Relaxed crystal structures

Ti2Pt3AlGe3 (P3m1), relaxed in r2SCAN:
{"group": "P3m1", "cell": {"a": 4.192, "c": 10.33}, "sites": [["Al", "1a", 0, 0, 0], ["Pt", "1a", 0, 0, 0.2466], ["Ge", "1a", 0, 0, 0.4962], ["Ti", "1b", "1/3", "2/3", 0.3295], ["Pt", "1b", "1/3", "2/3", 0.5801], ["Ge", "1b", "1/3", "2/3", 0.83], ["Ti", "1c", "2/3", "1/3", 0.6609], ["Pt", "1c", "2/3", "1/3", 0.9132], ["Ge", "1c", "2/3", "1/3", 0.1634]]}

Ti3PdPt3AlGe4 (R3m), relaxed in r2SCAN:
{"group": "R3m", "cell": {"a": 4.199, "c": 41.154}, "sites": [["Al", "3a", 0, 0, 0.0008], ["Pt", "3a", 0, 0, 0.0627], ["Ge", "3a", 0, 0, 0.1253], ["Ti", "3a", 0, 0, 0.2499], ["Pd", "3a", 0, 0, 0.3129], ["Ge", "3a", 0, 0, 0.3754], ["Ti", "3a", 0, 0, 0.5002], ["Pt", "3a", 0, 0, 0.5629], ["Ge", "3a", 0, 0, 0.6258], ["Ti", "3a", 0, 0, 0.75], ["Pt", "3a", 0, 0, 0.8129], ["Ge", "3a", 0, 0, 0.8754]]}

Ti2Pt3Al2Ge2 (P3m1), relaxed in r2SCAN:
{"group": "P3m1", "cell": {"a": 4.194, "c": 10.357}, "sites": [["Al", "1a", 0, 0, 0], ["Pt", "1a", 0, 0, 0.2465], ["Ge", "1a", 0, 0, 0.4967], ["Ti", "1b", "1/3", "2/3", 0.3304], ["Pt", "1b", "1/3", "2/3", 0.5818], ["Al", "1b", "1/3", "2/3", 0.8298], ["Ti", "1c", "2/3", "1/3", 0.658], ["Pt", "1c", "2/3", "1/3", 0.9139], ["Ge", "1c", "2/3", "1/3", 0.1616]]}
